Relaxed point defects in Sb8Se9S3 (P-1)

Each is one defect in a periodic cell, named by the atoms that it adds and removes. Nearby atoms may have rearranged, and its site needn't be the most stable one. Unless it was free, the lattice is the bulk crystal's, which may come from another functional.

One interstitial N atom (NS12Sb32Se36, charge -3), relaxed in r2SCAN+rVV10:
81
Lattice="3.9864 -0.0752 11.9269 7.8904 11.5431 -0.0121 -7.9058 11.5371 0.0012" pbc="T T T"
Sb -1.049 9.119 0.194
Sb 3.126 9.532 0.225
Sb -5.176 9.598 0.193
Sb 0.758 12.934 0.311
Sb -2.555 13.059 0.271
Sb -1.007 21.091 0.351
S 2.913 4.443 0.524
Se -0.987 15.789 0.483
S 3.018 16.08 0.516
Se -1.022 4.323 0.628
S 1.209 10.651 1.345
S 0.866 22.357 1.421
Se -3.202 10.723 1.507
N -0.921 12.788 1.477
Se 4.985 10.924 1.595
Sb -2.992 17.552 1.573
Sb 0.971 17.681 1.63
Sb -3.065 6.188 1.659
Sb 1.059 6.173 1.687
Se 3.032 7.954 2.442
Se -1.04 19.469 2.419
Se 2.846 19.547 2.43
Se -0.962 8.022 2.531
Sb -0.936 12.229 3.44
Se 1.008 2.162 3.456
Se 4.95 13.81 3.517
Se -3.043 13.851 3.513
Se 1.134 13.873 3.545
Sb -4.893 11.93 4.307
Sb 2.991 12.01 4.277
Sb 6.858 11.953 4.321
Se -0.965 5.121 4.4
Se -0.99 16.667 4.389
Se 2.964 5.104 4.455
Se 2.958 16.697 4.49
Se 0.97 21.537 5.346
Se 1.045 10.005 5.371
S -3.05 10.007 5.509
S 4.941 10.22 5.47
Sb 0.983 3.709 5.62
Sb 4.961 15.421 5.722
Sb -2.969 15.486 5.778
Sb 0.967 15.626 5.883
Sb -0.94 7.813 6.234
Sb 6.865 7.76 6.214
Sb 2.935 7.95 6.32
Sb 3.094 19.655 6.271
S 6.929 12.974 6.536
Se 2.965 1.53 6.63
S -1.018 12.764 6.581
Se 2.964 13.083 6.654
Se 0.907 17.989 7.413
Se 4.984 18.008 7.427
Se 4.944 6.34 7.472
Se 1.025 6.472 7.459
Sb 0.816 11.318 7.617
Sb 4.9 11.177 7.741
Sb -2.796 11.275 7.678
Sb 8.824 11.052 7.802
Se 6.86 9.243 8.425
Se -0.988 9.324 8.412
Se 3.032 9.352 8.527
Se 2.872 20.823 8.586
Se 1.008 3.388 9.402
Se 4.969 3.41 9.434
Se 1.002 14.922 9.365
Se 5.058 14.952 9.41
Sb 3.012 16.631 9.978
Sb 2.998 5.146 10.136
Sb -0.746 16.759 10.123
Sb 6.833 16.751 10.078
Se 7.183 11.884 10.324
Se -1.142 11.958 10.391
S 3.087 12.195 10.476
S 10.87 12.152 10.518
Se 4.904 18.685 11.192
Se 4.949 7.275 11.278
S 1.025 18.513 11.271
S 1.097 7.286 11.409
Sb 4.943 1.795 11.572
Sb 8.918 13.315 11.574

One interstitial N atom (NS12Sb32Se36, charge -1), loosely relaxed in r2SCAN+rVV10:
81
Lattice="3.9864 -0.0752 11.9269 7.8904 11.5431 -0.0121 -7.9058 11.5371 0.0012" pbc="T T T"
Sb 2.913 9.57 0.25
Sb -4.977 9.577 0.266
Sb -0.967 9.564 0.321
Sb -0.966 21.052 0.324
S 2.959 4.441 0.587
Se -0.998 15.796 0.648
S 2.939 15.979 0.591
Se -0.981 4.271 0.667
S -6.907 10.812 1.346
S 0.976 10.817 1.348
Se -2.984 10.921 1.508
Se 4.897 10.925 1.476
Sb -3.029 6.126 1.684
Sb -3.072 17.69 1.702
Sb 0.981 6.233 1.758
Sb 1.02 17.777 1.761
Se -1.024 8.019 2.469
Se 2.951 8.057 2.47
Se -1.023 19.561 2.487
Se 2.962 19.588 2.463
Se 0.998 13.63 3.402
Se 0.913 2.057 3.522
Se -2.929 13.693 3.452
Se 5.076 13.631 3.574
Sb -4.881 11.903 4.202
Sb 3.003 11.89 4.186
Se 3.132 5.181 4.313
Sb 6.899 11.619 4.254
Sb -1.003 11.801 4.274
Se 2.887 16.65 4.309
Se -0.955 16.619 4.367
Se -0.995 5.125 4.451
Se 1.026 9.963 5.333
S 4.934 9.967 5.339
Se 1.041 21.344 5.261
S -2.973 10.121 5.419
Sb 1.032 15.262 5.518
Sb 0.967 3.676 5.617
Sb -2.964 15.344 5.573
Sb 4.953 15.264 5.682
Sb 6.939 7.61 6.248
Sb -0.974 7.666 6.308
Sb 3.009 7.692 6.304
N 6.979 12.15 6.319
Sb 3.015 19.255 6.33
S -0.954 12.809 6.504
Se 2.914 1.442 6.56
Se 3.012 12.967 6.551
S 6.962 13.763 6.8
Se 4.952 6.278 7.504
Se 0.998 6.377 7.52
Sb 5.069 11.047 7.548
Sb 8.725 11.07 7.531
Se 1.031 17.851 7.456
Se 4.987 17.869 7.555
Sb -2.959 11.107 7.674
Sb 0.978 11.085 7.682
Se 6.91 9.169 8.417
Se 3.048 9.318 8.446
Se -0.989 9.28 8.458
Se 2.944 20.852 8.451
Se 1.014 14.993 9.436
Se 1.036 3.466 9.459
Se 5.002 3.471 9.476
Se 4.969 15.034 9.471
Sb 2.991 5.242 10.208
Sb 2.975 16.804 10.212
Sb 7.019 5.35 10.261
Se 6.954 12.079 10.345
Sb 7.002 16.889 10.261
Se -0.955 12.089 10.384
S 2.986 12.196 10.524
S 10.885 12.195 10.497
Se 4.958 7.204 11.3
S 1.013 18.627 11.349
Se 4.944 18.768 11.28
S 1.024 7.046 11.36
Sb 4.931 1.88 11.589
Sb 1.056 13.44 11.617
Sb 4.925 13.442 11.571
Sb 8.947 13.389 11.602

One interstitial N atom (NS12Sb32Se36, charge +1, atomic moments summing to 1.3 μB), loosely relaxed in r2SCAN+rVV10:
81
Lattice="3.9864 -0.0752 11.9269 7.8904 11.5431 -0.0121 -7.9058 11.5371 0.0012" pbc="T T T"
Sb -4.987 9.594 0.296
Sb -0.967 9.577 0.324
Sb 2.916 9.572 0.303
Sb -0.973 21.078 0.349
Se -0.995 4.252 0.636
S 2.953 4.414 0.57
Se -1.004 15.786 0.637
S 2.938 15.979 0.573
S -6.923 10.815 1.389
S 0.978 10.828 1.366
Se -2.986 10.926 1.521
Se 4.905 10.943 1.516
Sb -3.034 6.139 1.656
Sb 0.975 6.242 1.731
Sb -3.062 17.651 1.664
Sb 1 17.768 1.735
Se -1.02 8.02 2.458
Se 2.944 8.026 2.495
Se -1.039 19.53 2.48
Se 2.948 19.566 2.474
Se 1.004 13.646 3.434
Se 0.908 2.071 3.524
Se -2.926 13.688 3.465
Se 5.062 13.672 3.55
Sb -4.892 11.898 4.219
Sb 3.005 11.924 4.207
Sb 6.879 11.686 4.287
Sb -1.004 11.802 4.254
Se 2.912 16.63 4.347
Se 3.058 5.099 4.353
Se -0.963 5.158 4.385
Se -0.97 16.594 4.379
Se 1.042 9.979 5.349
Se 1.012 21.41 5.287
S 4.974 9.994 5.365
S -2.962 10.139 5.415
Sb 1.005 3.774 5.547
Sb 1.005 15.244 5.576
Sb -2.95 15.269 5.618
Sb 4.963 15.355 5.605
Sb 6.937 7.586 6.221
Sb -0.957 7.739 6.276
Sb 3.029 7.71 6.286
Sb 2.999 19.232 6.283
N 6.892 12.273 6.359
S -0.957 12.822 6.504
Se 2.91 1.461 6.578
Se 3.069 12.996 6.584
S 6.936 13.796 6.879
Se 1.039 17.846 7.442
Se 4.956 6.285 7.488
Se 1.014 6.378 7.461
Se 4.982 17.877 7.504
Sb 5.056 10.985 7.611
Sb -2.899 11.173 7.649
Sb 8.868 10.918 7.666
Sb 1.003 11.096 7.7
Se 6.933 9.121 8.434
Se -0.98 9.28 8.455
Se 3.029 9.287 8.459
Se 2.979 20.814 8.458
Se 1.026 3.461 9.425
Se 1.004 14.973 9.409
Se 4.997 3.459 9.451
Se 4.969 15.026 9.466
Sb 2.996 5.245 10.193
Sb 7.007 5.325 10.249
Sb 2.961 16.784 10.193
Se 6.938 12.047 10.33
Sb 6.992 16.89 10.252
Se -0.963 12.063 10.389
S 2.984 12.177 10.517
S 10.871 12.177 10.499
S 1.027 7.055 11.338
Se 4.96 7.208 11.278
Se 4.935 18.752 11.275
S 1.007 18.593 11.35
Sb 4.914 1.887 11.573
Sb 1.048 13.435 11.596
Sb 4.927 13.407 11.56
Sb 8.936 13.401 11.568

One interstitial N atom (NS12Sb32Se36, charge +3), loosely relaxed in r2SCAN+rVV10:
81
Lattice="3.9864 -0.0752 11.9269 7.8904 11.5431 -0.0121 -7.9058 11.5371 0.0012" pbc="T T T"
Sb -5.134 9.575 0.236
Sb -0.779 9.381 0.266
Sb 3 9.571 0.285
Sb -1.041 21.101 0.306
S 3.017 4.256 0.525
Se -0.975 4.257 0.634
Se -1.1 15.669 0.637
S 2.908 15.949 0.562
S 1.025 10.763 1.321
S 0.897 22.343 1.354
Se 4.917 10.947 1.549
N -3.445 12.69 1.548
Sb -3.088 6.026 1.627
Se -3.134 10.856 1.687
Sb -3.058 17.708 1.706
Sb 0.976 17.814 1.735
Sb 0.938 6.259 1.783
Se -1.058 7.991 2.49
Se 2.948 8.031 2.505
Se -1.064 19.544 2.471
Se 2.939 19.556 2.454
Se -2.923 13.616 3.083
Se 0.965 13.654 3.408
Se 4.937 13.779 3.442
Se 0.982 2.152 3.454
Sb -0.97 11.813 4.205
Sb 3.028 11.932 4.204
Sb 6.871 11.948 4.228
Sb -4.98 11.85 4.332
Se 2.996 5.036 4.431
Se -0.987 5.145 4.42
Se -1.101 16.564 4.38
Se 2.901 16.625 4.435
Se 0.997 21.575 5.319
Se 1.011 9.951 5.357
S -2.998 10.14 5.43
S 4.927 10.144 5.431
Sb 0.962 3.739 5.611
Sb 0.924 15.213 5.567
Sb 4.905 15.316 5.627
Sb 4.915 4.252 6.017
Sb -1.024 7.681 6.319
Sb 6.975 7.828 6.268
Sb 2.898 7.944 6.306
Sb 3 19.259 6.337
S -1.007 12.852 6.415
S 6.899 12.915 6.493
Se 2.977 1.506 6.61
Se 2.947 13.045 6.556
Se 1 6.405 7.457
Se 4.98 6.457 7.542
Se 0.972 17.928 7.463
Sb 4.99 11.224 7.641
Se 4.915 17.868 7.557
Sb 0.909 11.127 7.698
Sb -2.943 11.159 7.667
Sb 8.906 11.166 7.701
Se 6.909 9.317 8.421
Se -1.018 9.3 8.475
Se 2.978 9.367 8.505
Se 2.957 20.888 8.462
Se 0.999 15.026 9.262
Se 0.993 3.418 9.422
Se 4.987 3.421 9.449
Se 4.955 14.943 9.459
Sb 2.914 5.219 10.17
Sb 7.041 5.242 10.226
Sb 3.004 16.762 10.181
Sb 6.982 16.82 10.206
Se 6.942 12.053 10.368
Se -0.873 12.093 10.512
S 10.864 12.179 10.521
S 2.892 12.159 10.696
S 1.015 6.974 11.316
Se 4.923 7.266 11.312
S 0.994 18.535 11.345
Se 4.917 18.728 11.264
Sb 1.034 13.623 11.538
Sb 4.899 1.92 11.613
Sb 4.923 13.381 11.613
Sb 8.929 13.387 11.61

One interstitial N atom (NS12Sb32Se36, charge -2, atomic moments summing to 0.7 μB), loosely relaxed in r2SCAN+rVV10:
81
Lattice="3.9864 -0.0752 11.9269 7.8904 11.5431 -0.0121 -7.9058 11.5371 0.0012" pbc="T T T"
Sb -1.045 9.109 0.179
Sb 3.124 9.526 0.222
Sb -5.156 9.612 0.181
Sb -2.593 13.072 0.242
Sb 0.784 12.905 0.257
Sb -0.998 21.099 0.336
S 2.932 4.432 0.542
S 3.007 16.078 0.52
Se -1.014 4.329 0.631
Se -0.956 15.814 0.557
S 1.189 10.655 1.359
S 0.881 22.367 1.405
Se -3.162 10.733 1.528
N -0.922 12.753 1.469
Se 4.978 10.931 1.578
Sb -3.004 17.576 1.593
Sb 0.993 17.728 1.633
Sb -3.07 6.178 1.667
Sb 1.074 6.157 1.695
Se -1.037 19.491 2.414
Se 2.878 19.593 2.443
Se -0.955 8.001 2.503
Se 3.027 7.978 2.456
Se 1.011 2.153 3.466
Sb -0.939 12.282 3.515
Se 4.952 13.801 3.515
Se -3.045 13.875 3.495
Se 1.119 13.913 3.518
Sb -4.902 11.927 4.309
Sb 6.855 11.941 4.308
Sb 2.982 12.007 4.257
Se -0.975 5.106 4.401
Se 2.968 5.088 4.444
Se -0.988 16.691 4.403
Se 2.942 16.673 4.486
Se 1.026 9.991 5.331
S 4.924 10.219 5.45
Se 0.976 21.549 5.359
S -3.051 9.988 5.508
Sb 0.978 3.712 5.626
Sb 4.952 15.397 5.721
Sb -2.96 15.511 5.79
Sb 0.955 15.639 5.903
Sb -0.959 7.792 6.244
Sb 6.869 7.761 6.223
Sb 2.92 7.929 6.297
Sb 3.096 19.638 6.272
S -1.035 12.75 6.514
S 6.923 12.97 6.524
Se 2.967 1.519 6.633
Se 2.942 13.072 6.631
Se 1.021 6.451 7.447
Se 0.906 17.978 7.437
Se 4.966 17.984 7.44
Se 4.929 6.348 7.466
Sb 0.81 11.284 7.585
Sb 4.893 11.186 7.714
Sb -2.806 11.251 7.67
Sb 8.82 11.066 7.802
Se -0.986 9.305 8.421
Se 6.85 9.252 8.425
Se 3.003 9.361 8.486
Se 2.876 20.836 8.574
Se 1.011 3.388 9.399
Se 4.984 3.415 9.441
Se 1.017 14.918 9.417
Se 5.065 14.943 9.457
Sb 3.028 16.621 10.023
Sb 3.003 5.147 10.134
Sb 6.857 16.743 10.086
Sb -0.748 16.758 10.147
Se 7.151 11.906 10.34
Se -1.099 11.978 10.395
S 3.067 12.18 10.473
S 10.87 12.159 10.51
Se 4.922 18.712 11.186
Se 4.944 7.255 11.281
S 1.043 18.517 11.284
S 1.107 7.267 11.412
Sb 4.949 1.793 11.571
Sb 8.923 13.326 11.58

One interstitial N atom (NS12Sb32Se36, atomic moments summing to 0.7 μB), loosely relaxed in r2SCAN+rVV10:
81
Lattice="3.9864 -0.0752 11.9269 7.8904 11.5431 -0.0121 -7.9058 11.5371 0.0012" pbc="T T T"
Sb -4.986 9.567 0.297
Sb -0.974 9.573 0.338
Sb 2.894 9.567 0.316
Sb -0.983 21.06 0.352
S 2.933 15.938 0.548
Se -0.994 4.262 0.639
S 2.933 4.423 0.58
Se -1.023 15.79 0.633
S -6.923 10.796 1.368
S 0.957 10.811 1.403
Se -3.007 10.929 1.527
Se 4.909 10.907 1.524
Sb -3.046 6.127 1.674
Sb 0.97 6.221 1.75
Sb -3.09 17.658 1.701
Sb 0.97 17.758 1.747
Se -1.051 7.999 2.466
Se 2.94 8.021 2.512
Se -1.034 19.525 2.492
Se 2.929 19.564 2.488
Se 1.132 2.183 3.238
Se 4.926 13.772 3.348
Se -2.913 13.697 3.498
Se 0.988 13.653 3.456
Sb 6.961 12.011 4.061
Sb -4.852 11.857 4.245
Se -0.981 5.128 4.348
Sb -0.953 11.844 4.259
Sb 3.091 11.877 4.268
Se 3.01 5.114 4.442
Se 2.936 16.62 4.424
Se -0.979 16.662 4.426
Se 1.054 9.972 5.337
S -2.984 10.111 5.424
Se 0.909 21.629 5.408
Sb 0.863 3.503 5.48
S 5.115 10.393 5.456
Sb 4.969 15.305 5.529
Sb 0.97 15.228 5.589
Sb -2.978 15.32 5.626
N 7.135 13.35 5.703
Sb -0.96 7.694 6.249
Sb 3 7.637 6.301
Sb 6.907 7.705 6.304
Sb 2.985 19.292 6.313
S -0.955 12.816 6.518
Se 2.906 1.454 6.592
Se 3.003 13.026 6.61
S 7.008 12.912 7.286
Se 4.949 17.865 7.444
Se 4.958 6.311 7.54
Se 0.996 6.361 7.457
Se 0.986 17.933 7.48
Sb -2.888 11.125 7.663
Sb 0.991 11.056 7.701
Sb 8.9 11.014 7.822
Sb 4.949 11.139 7.797
Se -0.996 9.254 8.428
Se 6.885 9.24 8.511
Se 2.972 9.26 8.468
Se 3.049 20.776 8.505
Se 1.033 3.464 9.426
Se 4.993 3.47 9.444
Se 0.979 14.987 9.429
Se 4.958 15.023 9.455
Sb 2.989 5.248 10.189
Sb 2.946 16.793 10.192
Sb 6.997 16.881 10.243
Sb 6.998 5.346 10.261
Se -0.964 12.059 10.375
Se 6.926 12.062 10.44
S 2.967 12.193 10.546
S 10.872 12.179 10.503
Se 4.947 7.214 11.302
Se 4.939 18.729 11.286
S 1.008 7.041 11.352
S 0.999 18.591 11.369
Sb 4.922 1.886 11.551
Sb 1.02 13.425 11.61
Sb 8.952 13.44 11.591
Sb 4.892 13.485 11.593

One interstitial N atom (NS12Sb32Se36, charge +2, atomic moments summing to 0.7 μB), loosely relaxed in r2SCAN+rVV10:
81
Lattice="3.9864 -0.0752 11.9269 7.8904 11.5431 -0.0121 -7.9058 11.5371 0.0012" pbc="T T T"
Sb -0.822 9.433 0.278
Sb -5.122 9.54 0.256
Sb 2.977 9.563 0.295
Sb -1.037 21.095 0.319
S 2.955 4.35 0.526
Se -0.99 4.251 0.632
Se -1.031 15.78 0.62
S 2.917 15.953 0.566
S 1.014 10.781 1.334
S 0.904 22.332 1.366
Se 4.912 10.945 1.541
Sb -3.076 6.064 1.646
N -3.322 12.568 1.569
Sb 0.976 6.227 1.743
Sb -3.054 17.687 1.668
Sb 0.96 17.751 1.715
Se -3.075 10.718 1.755
Se -1.034 7.985 2.468
Se 2.943 8.027 2.499
Se -1.059 19.524 2.455
Se 2.925 19.541 2.459
Se -2.953 13.544 3.145
Se 0.957 13.671 3.422
Se 4.946 13.776 3.448
Se 0.984 2.152 3.456
Sb -0.965 11.82 4.239
Sb 3.019 11.948 4.206
Sb 6.864 11.928 4.234
Sb -4.962 11.862 4.293
Se -0.992 5.139 4.415
Se 2.99 5.058 4.428
Se -1.105 16.579 4.38
Se 2.909 16.626 4.436
Se 0.973 21.55 5.346
Se 1.018 9.961 5.364
S -2.988 10.15 5.442
S 4.92 10.167 5.433
Sb 0.96 3.743 5.604
Sb 0.923 15.231 5.591
Sb 4.908 15.326 5.631
Sb 4.915 4.252 6.001
Sb 6.974 7.864 6.242
Sb -1.022 7.693 6.309
Sb 2.901 7.917 6.315
Sb 3.001 19.292 6.307
S -1.002 12.865 6.444
S 6.91 12.905 6.494
Se 2.973 1.482 6.593
Se 2.935 13.053 6.563
Se 0.975 17.956 7.415
Se 0.995 6.409 7.466
Se 4.966 6.45 7.541
Se 4.916 17.88 7.536
Sb 0.905 11.132 7.705
Sb -2.939 11.155 7.683
Sb 4.984 11.222 7.658
Sb 8.895 11.163 7.708
Se 6.885 9.31 8.43
Se -1.012 9.284 8.473
Se 2.974 9.368 8.498
Se 2.963 20.884 8.458
Se 0.989 15.05 9.236
Se 0.992 3.427 9.419
Se 4.998 3.427 9.449
Se 4.946 14.952 9.454
Sb 2.973 16.763 10.139
Sb 2.927 5.221 10.177
Sb 7.027 5.282 10.205
Sb 6.971 16.84 10.222
Se 6.93 12.059 10.374
Se -0.894 12.059 10.511
S 10.863 12.18 10.513
S 2.907 12.149 10.664
S 1.012 6.996 11.325
Se 4.922 7.263 11.301
S 0.998 18.569 11.332
Se 4.932 18.746 11.272
Sb 4.91 1.899 11.6
Sb 4.898 13.386 11.605
Sb 8.926 13.393 11.601
Sb 1.019 13.584 11.58
